Relaxed point defects in Cu2ZnSiTe2S2 (C2)

Each is one defect in a periodic cell, named by the atoms that it adds and removes. Nearby atoms may have rearranged, and its site needn't be the most stable one. Unless it was free, the lattice is the bulk crystal's, which may come from another functional.

One S vacancy (Cu12S11Si6Te12Zn6, charge +2), loosely relaxed in r2SCAN:
47
Lattice="-3.7996 8.4008 -5.0515 3.7996 8.4008 5.0515 4.8057 0 -10.0637" pbc="T T T"
Cu 2.434 5.537 -11.569
Cu 2.748 11.613 -11.127
Te 0.569 7.116 -10.77
Zn 4.825 13.86 -9.994
Te 2.756 4.264 -9.354
Te 2.836 9.861 -9.394
Cu 0.93 8.347 -8.564
S 5.359 6.937 -8.163
S -0.835 9.751 -8.152
S 5.374 12.543 -8.118
Si 3.587 5.85 -7.561
Si 3.626 11.394 -7.526
S 1.829 6.977 -6.958
S 1.888 12.575 -6.942
Cu 0.07 11.23 -6.661
Cu 0.014 5.636 -6.54
Cu 6.192 8.298 -6.544
Te 4.315 4.216 -5.753
Te 4.392 9.885 -5.666
Te -1.869 7.147 -5.639
Zn 2.336 2.589 -5.002
Zn 2.404 8.27 -5.045
Zn 2.424 13.825 -4.988
Te 0.44 4.3 -4.381
Te 6.555 7.015 -4.373
Te 0.481 10.003 -4.409
Cu -0.853 8.128 -3.599
Cu 4.68 5.414 -3.514
Cu 4.699 11.101 -3.447
S 2.999 6.967 -3.129
S 3.018 12.587 -3.068
Si 1.212 0.215 -2.507
Si 1.259 5.814 -2.528
Si 7.169 8.518 -2.475
Si 1.257 11.461 -2.495
S -0.433 12.719 -1.962
S -0.53 6.872 -1.85
S 5.498 9.72 -1.861
Cu 3.712 8.356 -1.479
Te 2.009 4.299 -0.663
Zn -0.233 3.088 -0.648
Te 1.924 9.93 -0.613
Zn 0.003 8.247 0.005
Te 4.28 7.088 0.661
Cu 2.357 5.613 1.5
Cu 2.393 11.195 1.596
S 3.175 9.663 3.096

One S vacancy (Cu12S11Si6Te12Zn6), relaxed in r2SCAN:
47
Lattice="-3.7996 8.4008 -5.0515 3.7996 8.4008 5.0515 4.8057 0 -10.0637" pbc="T T T"
Si 0.141 8.782 -12.657
Cu 1.708 10.591 -12.073
Cu 2.528 5.538 -11.616
Te 0.654 7.082 -10.782
Zn 4.802 13.873 -10.048
Zn 4.923 2.59 -9.878
Te 2.826 9.889 -9.517
Te 2.896 4.255 -9.417
Cu 1.01 8.331 -8.565
S 5.376 6.989 -8.144
S -0.791 9.739 -8.128
S 5.388 12.526 -8.142
Si 3.626 5.822 -7.569
Si 3.611 11.391 -7.593
S 1.843 6.932 -6.946
S 1.853 12.527 -6.948
Cu 0.007 5.599 -6.484
Cu 6.238 8.382 -6.516
Cu 0.108 11.115 -6.499
Te 4.488 4.243 -5.764
Te 4.301 9.882 -5.666
Te -1.856 7.239 -5.55
Zn 2.462 2.64 -5.023
Zn 2.327 8.224 -4.988
Zn 2.441 13.873 -5.038
Te 0.498 4.26 -4.353
Te 6.706 7.153 -4.314
Te 0.282 9.866 -4.242
Cu -2.33 9.114 -3.717
Cu 4.86 5.548 -3.49
Cu 4.786 11.175 -3.424
S 3.023 6.91 -3.107
S 2.973 12.594 -3.073
Si 1.215 0.244 -2.49
Si 1.237 5.789 -2.471
Si 1.183 11.474 -2.46
S -0.498 6.927 -1.958
S 5.79 9.76 -1.912
S -0.55 12.594 -1.876
Cu 3.951 8.403 -1.587
Te 2.019 9.877 -0.668
Te 2.027 4.273 -0.597
Zn 0.02 8.232 -0.054
Te 4.283 7.129 0.675
Cu 2.413 5.619 1.567
Cu 2.392 11.135 1.551
S 3.262 9.78 3.189

One S vacancy (Cu12S11Si6Te12Zn6, charge -2), loosely relaxed in r2SCAN:
47
Lattice="-3.7996 8.4008 -5.0515 3.7996 8.4008 5.0515 4.8057 0 -10.0637" pbc="T T T"
Cu 1.412 10.468 -12.491
Cu 2.505 5.566 -11.568
Te 0.533 6.975 -10.647
Zn 4.754 8.221 -10.092
Te 2.813 9.919 -9.511
Te 2.937 4.211 -9.416
Cu 1.021 8.345 -8.54
S 5.363 6.972 -8.117
S -0.802 9.758 -8.148
S 5.388 12.556 -8.121
Si 3.628 5.776 -7.559
Si 3.617 11.386 -7.598
Si 3.678 0.407 -7.32
S 1.867 12.523 -6.973
S 1.887 6.941 -6.926
Cu 0.008 5.663 -6.466
Cu 6.306 8.349 -6.499
Cu 0.081 11.145 -6.534
Te 4.504 4.113 -5.843
Te 4.41 9.918 -5.688
Te -1.812 7.285 -5.575
Zn 2.409 2.642 -5.042
Zn 2.478 8.248 -5.022
Zn 2.414 13.773 -4.976
Te 0.487 4.303 -4.352
Te 0.524 9.927 -4.3
Te 6.723 7.177 -4.239
Cu -1.938 9.369 -4.018
Cu 4.876 5.506 -3.586
Cu 4.794 11.182 -3.429
S 3.046 6.898 -3.168
S 3.016 12.581 -2.997
Si 1.208 0.248 -2.515
Si 1.259 5.834 -2.484
Si 1.227 11.486 -2.422
S -0.503 6.95 -1.965
S 5.48 9.713 -1.801
S -0.465 12.639 -1.833
Cu 3.749 8.272 -1.489
Te 2.036 4.345 -0.652
Te 1.934 9.867 -0.608
Zn 0.053 13.944 0.056
Zn 0.253 2.512 0.236
Te 4.262 7.06 0.714
Cu 2.387 11.176 1.541
Cu 2.375 5.581 1.615
S 3.266 9.781 3.122

One S vacancy (Cu12S11Si6Te12Zn6, charge -1, atomic moments summing to 0.7 μB), loosely relaxed in r2SCAN:
47
Lattice="-3.7996 8.4008 -5.0515 3.7996 8.4008 5.0515 4.8057 0 -10.0637" pbc="T T T"
Cu 1.394 10.528 -12.496
Cu 2.526 5.563 -11.58
Te 0.605 7.04 -10.694
Zn 4.765 8.227 -10.09
Te 2.84 9.936 -9.485
Te 2.94 4.218 -9.42
Cu 1.057 8.354 -8.537
S 5.377 6.979 -8.122
S -0.781 9.745 -8.14
S 5.402 12.545 -8.115
Si 3.644 5.783 -7.561
Si 3.632 11.386 -7.572
Si 3.712 0.359 -7.44
S 1.878 12.526 -6.952
S 1.886 6.924 -6.931
Cu 0.03 5.628 -6.467
Cu 6.293 8.37 -6.509
Cu 0.098 11.143 -6.527
Te 4.519 4.135 -5.823
Te 4.377 9.895 -5.661
Te -1.821 7.247 -5.571
Zn 2.436 2.64 -5.024
Zn 2.424 8.232 -5.008
Zn 2.458 13.821 -5.005
Te 0.492 4.282 -4.343
Te 6.714 7.144 -4.282
Te 0.451 9.917 -4.28
Cu -2.029 9.256 -3.932
Cu 4.865 5.508 -3.537
Cu 4.805 11.183 -3.432
S 3.038 6.89 -3.142
S 3.02 12.592 -3.031
Si 1.232 0.232 -2.511
Si 1.251 5.806 -2.474
Si 1.23 11.493 -2.432
S -0.492 6.943 -1.963
S -0.482 12.621 -1.852
S 5.575 9.72 -1.837
Cu 3.806 8.313 -1.524
Te 2.037 4.312 -0.624
Te 1.965 9.867 -0.625
Zn 0.049 13.897 0.043
Zn 0.221 2.502 0.165
Te 4.281 7.075 0.698
Cu 2.39 5.594 1.601
Cu 2.394 11.157 1.551
S 3.283 9.771 3.142
